Relaxed structures: F-43m CdSe(110) on R-3m RbTmS2(10-14)

4 cells of CdSe(110) on 3 of RbTmS2(10-14), with [1-10] along [20-2-1]; the film is strained by +2.8% and −2.3% in the plane and +0.2% along its normal. The learned potential PET-MAD placed the film on the substrate, for up to three pairs of terminations. DFT then relaxed up to 6 Å on each side of the interface, with the rest of the substrate held and the rest of the film rigid, and the same atoms of each slab alone.

The interface (44 Cd, 21 Rb, 42 S, 44 Se and 21 Tm atoms), relaxed in r2SCAN+rVV10:
172
Lattice="0 8.8867 0 -11.9452 0 0 0 0 56" pbc="T T F"
Rb -11.94 6.9 6.545
Rb -7.958 6.9 6.545
Rb -3.977 6.9 6.545
S -9.953 0.661 6.603
S -5.971 0.661 6.603
S -1.99 0.661 6.603
Tm -7.963 2.396 7.05
Tm -3.982 2.396 7.05
Tm 0 2.396 7.05
S -9.954 4.309 7.037
S -5.973 4.309 7.037
S -1.991 4.309 7.037
S -7.964 2.485 9.698
S -3.982 2.485 9.698
S 0 2.485 9.698
Tm -9.955 4.403 9.803
Tm -5.973 4.403 9.803
Tm -1.992 4.403 9.803
Rb -9.952 8.766 9.796
Rb -5.971 8.766 9.796
Rb -1.989 8.766 9.796
S -7.964 6.242 10.013
S -3.982 6.242 10.013
S -0.001 6.242 10.013
S -9.954 4.356 12.589
S -5.973 4.356 12.589
S -1.991 4.356 12.589
Rb -7.963 1.751 12.821
Rb -3.982 1.751 12.821
Rb 0 1.751 12.821
Tm -7.963 6.194 12.821
Tm -3.982 6.194 12.821
Tm 0 6.194 12.821
S -9.954 8.032 13.053
S -5.973 8.032 13.053
S -1.991 8.032 13.053
S -7.963 6.14 15.54
S -3.982 6.14 15.54
S 0 6.14 15.54
Rb -9.954 3.535 15.772
Rb -5.973 3.535 15.772
Rb -1.991 3.535 15.772
Tm -9.954 7.978 15.772
Tm -5.973 7.978 15.772
Tm -1.991 7.978 15.772
S -7.963 0.929 16.004
S -3.982 0.929 16.004
S 0 0.929 16.004
S -9.954 7.924 18.491
S -5.973 7.924 18.491
S -1.991 7.924 18.491
Tm -7.963 0.875 18.723
Tm -3.982 0.875 18.723
Tm 0 0.875 18.723
Rb -7.963 5.319 18.723
Rb -3.982 5.319 18.723
Rb 0 5.319 18.723
S -9.954 2.713 18.955
S -5.973 2.713 18.955
S -1.991 2.713 18.955
S -3.999 0.842 21.432
S -11.94 0.839 21.453
S -7.945 0.842 21.462
Tm -9.949 2.628 21.7
Tm -1.994 2.634 21.654
Tm -5.969 2.69 21.712
Rb -1.963 7.154 21.664
S -11.923 4.509 21.792
Rb -5.962 7.126 21.773
Rb -9.981 7.183 21.758
S -3.981 4.516 21.9
S -7.973 4.532 22.002
S -1.935 2.622 24.338
Tm -0.06 4.512 24.36
Rb -3.966 0.058 24.547
S -10.016 2.65 24.452
S -5.942 2.676 24.46
Tm -3.857 4.47 24.586
Rb -7.908 0.079 24.693
Tm -7.977 4.42 24.686
S -1.95 6.274 24.732
S -10.049 6.285 24.91
S -5.92 6.237 25.174
Rb -0.156 0.091 25.483
Se -3.296 4.241 27.511
Cd -10.07 6.398 27.489
Cd -4.783 6.491 27.475
Se -8.554 4.228 27.602
Se -3.147 8.646 27.618
Se -8.92 8.765 27.725
Cd -9.999 2.177 28.095
Cd -4.333 1.979 28.155
Se -11.916 6.446 29.495
Se -0.162 2.082 29.638
Cd -1.611 4.365 29.555
Cd -1.519 8.613 29.668
Se -6.011 6.558 29.838
Se -6.137 2.006 30.007
Cd -7.375 4.341 29.959
Cd -7.586 8.658 29.957
Cd -10.606 6.465 31.836
Cd -10.606 2.07 31.862
Se -9.109 4.27 31.947
Se -2.99 4.291 31.857
Se -2.98 8.716 31.892
Cd -4.422 2.059 32.007
Cd -4.451 6.507 31.966
Se -9.188 8.71 32.027
Se -6.058 2.057 34.081
Se -0.085 2.057 34.081
Cd -7.519 4.279 34.081
Cd -1.546 4.279 34.081
Se -6.058 6.5 34.081
Se -0.085 6.5 34.081
Cd -7.519 8.722 34.081
Cd -1.546 8.722 34.081
Cd -10.505 2.057 36.246
Cd -4.533 2.057 36.246
Se -9.044 4.279 36.245
Se -3.071 4.279 36.245
Cd -10.505 6.5 36.246
Cd -4.533 6.5 36.246
Se -9.044 8.722 36.245
Se -3.071 8.722 36.245
Se -6.058 2.057 38.41
Se -0.085 2.057 38.41
Cd -7.519 4.279 38.41
Cd -1.546 4.279 38.41
Se -6.058 6.5 38.41
Se -0.085 6.5 38.41
Cd -7.519 8.722 38.41
Cd -1.546 8.722 38.41
Cd -10.505 2.057 40.575
Cd -4.533 2.057 40.575
Se -9.044 4.279 40.574
Se -3.071 4.279 40.574
Cd -10.505 6.5 40.575
Cd -4.533 6.5 40.575
Se -9.044 8.722 40.574
Se -3.071 8.722 40.574
Se -6.058 2.057 42.739
Se -0.085 2.057 42.739
Cd -7.519 4.279 42.739
Cd -1.546 4.279 42.739
Se -6.058 6.5 42.739
Se -0.085 6.5 42.739
Cd -7.519 8.722 42.739
Cd -1.546 8.722 42.739
Cd -10.468 2.066 44.855
Cd -4.495 2.066 44.855
Se -9.004 4.289 44.931
Se -3.031 4.289 44.931
Cd -10.468 6.51 44.855
Cd -4.495 6.51 44.855
Se -9.004 8.732 44.931
Se -3.031 8.732 44.931
Se -6.045 2.076 47.015
Se -0.073 2.076 47.015
Se -6.045 6.519 47.015
Se -0.073 6.519 47.015
Cd -7.505 4.298 47.167
Cd -1.533 4.298 47.167
Cd -7.505 8.741 47.167
Cd -1.533 8.741 47.167
Cd -10.03 2.079 48.697
Cd -4.058 2.079 48.697
Cd -10.03 6.522 48.697
Cd -4.058 6.522 48.697
Se -8.879 4.299 49.399
Se -2.906 4.299 49.399
Se -8.879 8.743 49.399
Se -2.906 8.743 49.399

The strained slab of F-43m CdSe(110) alone (44 Cd and 44 Se atoms), relaxed in r2SCAN+rVV10:
88
Lattice="0 8.8867 0 -11.9452 0 0 0 0 35.84" pbc="T T F"
Se -8.882 4.293 6.932
Se -2.913 4.292 6.931
Se -8.881 8.735 6.934
Se -2.911 8.737 6.934
Cd -10.03 2.071 7.637
Cd -4.06 2.074 7.637
Cd -10.032 6.514 7.635
Cd -4.06 6.516 7.636
Cd -7.506 4.291 9.163
Cd -1.533 4.293 9.159
Cd -7.505 8.733 9.164
Cd -1.534 8.736 9.164
Se -6.048 2.069 9.319
Se -0.074 2.07 9.318
Se -6.047 6.512 9.318
Se -0.075 6.514 9.317
Se -9.007 4.284 11.396
Se -3.033 4.281 11.393
Se -9.008 8.727 11.396
Se -3.037 8.725 11.396
Cd -10.47 2.062 11.476
Cd -4.497 2.059 11.475
Cd -10.47 6.504 11.475
Cd -4.496 6.5 11.475
Se -6.062 2.053 13.59
Se -0.09 2.053 13.59
Cd -7.524 4.274 13.591
Cd -1.551 4.274 13.591
Se -6.062 6.496 13.59
Se -0.09 6.496 13.59
Cd -7.524 8.718 13.591
Cd -1.551 8.718 13.591
Cd -10.51 2.053 15.756
Cd -4.537 2.053 15.756
Se -9.048 4.274 15.755
Se -3.076 4.274 15.755
Cd -10.51 6.496 15.756
Cd -4.537 6.496 15.756
Se -9.048 8.718 15.755
Se -3.076 8.718 15.755
Se -6.062 2.053 17.919
Se -0.09 2.053 17.919
Cd -7.524 4.274 17.92
Cd -1.551 4.274 17.92
Se -6.062 6.496 17.919
Se -0.09 6.496 17.919
Cd -7.524 8.718 17.92
Cd -1.551 8.718 17.92
Cd -10.51 2.053 20.085
Cd -4.537 2.053 20.085
Se -9.048 4.274 20.084
Se -3.076 4.274 20.084
Cd -10.51 6.496 20.085
Cd -4.537 6.496 20.085
Se -9.048 8.718 20.084
Se -3.076 8.718 20.084
Se -6.062 2.053 22.249
Se -0.09 2.053 22.249
Cd -7.524 4.274 22.249
Cd -1.551 4.274 22.249
Se -6.062 6.496 22.249
Se -0.09 6.496 22.249
Cd -7.524 8.718 22.249
Cd -1.551 8.718 22.249
Cd -10.472 2.062 24.365
Cd -4.5 2.062 24.365
Se -9.008 4.284 24.441
Se -3.036 4.284 24.441
Cd -10.472 6.505 24.365
Cd -4.5 6.505 24.365
Se -9.008 8.728 24.441
Se -3.036 8.728 24.441
Se -6.05 2.072 26.525
Se -0.077 2.072 26.525
Se -6.05 6.515 26.525
Se -0.077 6.515 26.525
Cd -7.51 4.293 26.677
Cd -1.537 4.293 26.677
Cd -7.51 8.737 26.677
Cd -1.537 8.737 26.677
Cd -10.035 2.074 28.207
Cd -4.062 2.074 28.207
Cd -10.035 6.518 28.207
Cd -4.062 6.518 28.207
Se -8.883 4.295 28.909
Se -2.91 4.295 28.909
Se -8.883 8.738 28.909
Se -2.91 8.738 28.909
